Relaxed structures: P63/mmc Hf(0001) on P63mc GaN(11-20)

10 cells of Hf(0001) on 3 of GaN(11-20), with [1-100] along [1-100]; the film is strained by +0.0% and −2.3% in the plane and +0.4% along its normal. The learned potential PET-MAD placed the film on the substrate, for up to three pairs of terminations. DFT then relaxed up to 6 Å on each side of the interface, with the rest of the substrate held and the rest of the film rigid, and the same atoms of each slab alone.

The interface (Ga72Hf50N72), relaxed in r2SCAN+rVV10:
194
Lattice="0 5.512 0 -15.5482 0 0 0 0 43.2" pbc="T T F"
N -12.298 0.934 6.806
N -7.115 0.934 6.806
N -1.933 0.934 6.806
N -14.89 4.575 6.807
N -9.708 4.575 6.807
N -4.525 4.575 6.807
Ga -10.491 0.725 7.035
Ga -5.309 0.725 7.035
Ga -0.126 0.725 7.035
Ga -13.083 4.783 7.033
Ga -7.901 4.783 7.033
Ga -2.718 4.783 7.033
N -14.906 1.835 8.393
N -9.723 1.835 8.393
N -4.54 1.835 8.393
Ga -12.957 1.857 8.355
Ga -7.774 1.857 8.355
Ga -2.591 1.857 8.355
N -12.315 3.675 8.393
Ga -10.367 3.653 8.354
N -7.133 3.675 8.393
Ga -5.184 3.653 8.354
N -1.95 3.675 8.393
Ga -0.002 3.653 8.354
N -12.325 0.927 9.983
Ga -10.371 0.911 10.011
N -7.143 0.927 9.983
Ga -5.188 0.911 10.011
N -1.96 0.927 9.983
Ga -0.005 0.911 10.011
N -14.917 4.583 9.982
Ga -12.962 4.6 10.01
N -9.734 4.583 9.982
Ga -7.779 4.6 10.01
N -4.551 4.583 9.982
Ga -2.597 4.6 10.01
N -14.909 1.837 11.577
Ga -12.957 1.837 11.577
N -9.727 1.837 11.577
Ga -7.774 1.837 11.577
N -4.544 1.837 11.577
Ga -2.592 1.837 11.577
N -12.318 3.675 11.577
Ga -10.366 3.675 11.577
N -7.135 3.675 11.577
Ga -5.183 3.675 11.577
N -1.953 3.675 11.577
Ga 0 3.675 11.577
N -12.318 0.919 13.168
Ga -10.366 0.919 13.168
N -7.135 0.919 13.168
Ga -5.183 0.919 13.168
N -1.953 0.919 13.168
Ga 0 0.919 13.168
N -14.909 4.593 13.168
Ga -12.957 4.593 13.168
N -9.727 4.593 13.168
Ga -7.774 4.593 13.168
N -4.544 4.593 13.168
Ga -2.592 4.593 13.168
N -14.909 1.837 14.76
Ga -12.957 1.837 14.76
N -9.727 1.837 14.76
Ga -7.774 1.837 14.76
N -4.544 1.837 14.76
Ga -2.592 1.837 14.76
N -12.318 3.675 14.76
Ga -10.366 3.675 14.76
N -7.135 3.675 14.76
Ga -5.183 3.675 14.76
N -1.953 3.675 14.76
Ga 0 3.675 14.76
N -12.318 0.919 16.351
Ga -10.366 0.919 16.351
N -7.135 0.919 16.351
Ga -5.183 0.919 16.351
N -1.953 0.919 16.351
Ga 0 0.919 16.351
N -14.909 4.593 16.351
Ga -12.957 4.593 16.351
N -9.727 4.593 16.351
Ga -7.774 4.593 16.351
N -4.544 4.593 16.351
Ga -2.592 4.593 16.351
N -14.909 1.837 17.942
Ga -12.957 1.837 17.942
N -9.727 1.837 17.942
Ga -7.774 1.837 17.942
N -4.544 1.837 17.942
Ga -2.592 1.837 17.942
N -12.318 3.675 17.942
Ga -10.366 3.675 17.942
N -7.135 3.675 17.942
Ga -5.183 3.675 17.942
N -1.953 3.675 17.942
Ga 0 3.675 17.942
Ga -15.532 0.914 19.539
N -12.32 0.912 19.531
N -7.149 0.912 19.517
Ga -5.199 0.919 19.481
N -1.93 0.916 19.514
N -14.903 4.588 19.526
Ga -12.954 4.583 19.547
N -9.734 4.58 19.537
Ga -7.783 4.587 19.538
N -4.534 4.618 19.496
Ga -2.582 4.6 19.547
Ga -10.368 0.911 19.559
N -4.501 1.905 20.982
N -14.916 1.828 21.148
Ga -12.961 1.815 21.127
Ga -7.801 1.839 21.099
Ga -2.563 1.855 21.077
Ga -10.381 3.648 21.119
Ga -15.533 3.672 21.118
N -7.13 3.658 21.124
Ga -5.183 3.701 21.066
N -9.742 1.807 21.197
N -12.329 3.655 21.152
N -1.934 3.687 21.162
Ga -5.132 0.972 22.488
N -7.077 0.86 22.575
N -4.495 4.69 22.572
N -12.3 0.88 22.689
N -1.996 0.931 22.683
N -14.911 4.609 22.688
N -9.71 4.551 22.685
Ga -7.772 4.561 22.74
Ga -0.032 0.94 22.769
Ga -12.94 4.548 22.787
Ga -2.56 4.571 22.799
Ga -10.339 0.885 22.858
N -4.798 2.087 24.068
Ga -2.845 1.692 24.243
Ga -5.155 4.059 24.24
Ga -12.948 1.723 24.275
Ga -6.955 1.686 24.271
Ga -10.241 3.616 24.286
Ga -15.51 3.743 24.306
N -14.985 1.836 24.369
N -12.277 3.684 24.439
N -7.193 3.769 24.416
N -2.052 3.804 24.592
N -9.895 1.603 24.679
Hf -9.768 0.005 26.21
Hf -8.315 2.66 26.243
Hf -5.007 2.233 26.274
Hf -12.894 5.075 26.301
Hf -3.474 5.126 26.347
Hf -14.469 2.376 26.447
Hf -11.439 2.439 26.417
Hf -6.587 5.145 26.36
Hf -1.925 2.515 26.515
Hf -0.406 5.23 26.481
Hf -8.214 0.69 28.736
Hf -6.642 3.336 28.749
Hf -11.331 0.614 28.81
Hf -2.001 0.6 28.84
Hf -9.754 3.467 28.774
Hf -14.398 0.609 28.86
Hf -5.065 0.61 28.864
Hf -12.885 3.396 28.864
Hf -3.579 3.405 28.854
Hf -0.429 3.39 28.924
Hf -14.424 2.437 31.387
Hf -11.314 2.437 31.387
Hf -8.204 2.437 31.387
Hf -5.095 2.437 31.387
Hf -1.985 2.437 31.387
Hf -12.869 5.194 31.387
Hf -9.759 5.194 31.387
Hf -6.649 5.194 31.387
Hf -3.54 5.194 31.387
Hf -0.43 5.194 31.387
Hf -14.424 0.645 33.957
Hf -11.315 0.645 33.957
Hf -8.205 0.645 33.957
Hf -5.095 0.645 33.957
Hf -1.986 0.645 33.957
Hf -12.869 3.401 33.957
Hf -9.76 3.401 33.957
Hf -6.65 3.401 33.957
Hf -3.54 3.401 33.957
Hf -0.431 3.401 33.957
Hf -14.428 2.454 36.392
Hf -11.318 2.454 36.392
Hf -8.209 2.454 36.392
Hf -5.099 2.454 36.392
Hf -1.989 2.454 36.392
Hf -12.873 5.21 36.392
Hf -9.764 5.21 36.392
Hf -6.654 5.21 36.392
Hf -3.544 5.21 36.392
Hf -0.434 5.21 36.392

The strained slab of P63/mmc Hf(0001) alone (Hf50), relaxed in r2SCAN+rVV10:
50
Lattice="0 5.512 0 -15.5482 0 0 0 0 23.04" pbc="T T F"
Hf -14.402 2.461 6.56
Hf -11.292 2.46 6.56
Hf -8.182 2.46 6.56
Hf -5.072 2.461 6.56
Hf -1.963 2.461 6.56
Hf -12.846 5.217 6.56
Hf -9.737 5.217 6.56
Hf -6.628 5.216 6.56
Hf -3.518 5.217 6.56
Hf -0.408 5.216 6.56
Hf -14.401 0.661 8.94
Hf -11.292 0.66 8.94
Hf -8.182 0.66 8.94
Hf -5.072 0.66 8.94
Hf -1.963 0.66 8.94
Hf -12.847 3.417 8.94
Hf -9.737 3.417 8.94
Hf -6.627 3.416 8.94
Hf -3.518 3.417 8.94
Hf -0.408 3.416 8.94
Hf -14.401 2.443 11.52
Hf -11.291 2.443 11.52
Hf -8.182 2.443 11.52
Hf -5.072 2.443 11.52
Hf -1.962 2.443 11.52
Hf -12.846 5.199 11.52
Hf -9.737 5.199 11.52
Hf -6.627 5.199 11.52
Hf -3.517 5.199 11.52
Hf -0.408 5.199 11.52
Hf -14.402 0.65 14.089
Hf -11.292 0.65 14.089
Hf -8.182 0.65 14.089
Hf -5.073 0.65 14.089
Hf -1.963 0.65 14.089
Hf -12.847 3.406 14.089
Hf -9.737 3.406 14.089
Hf -6.628 3.406 14.089
Hf -3.518 3.406 14.089
Hf -0.408 3.406 14.089
Hf -14.405 2.459 16.524
Hf -11.296 2.459 16.524
Hf -8.186 2.459 16.524
Hf -5.077 2.459 16.524
Hf -1.967 2.459 16.524
Hf -12.851 5.215 16.524
Hf -9.741 5.215 16.524
Hf -6.631 5.215 16.524
Hf -3.522 5.215 16.524
Hf -0.412 5.215 16.524
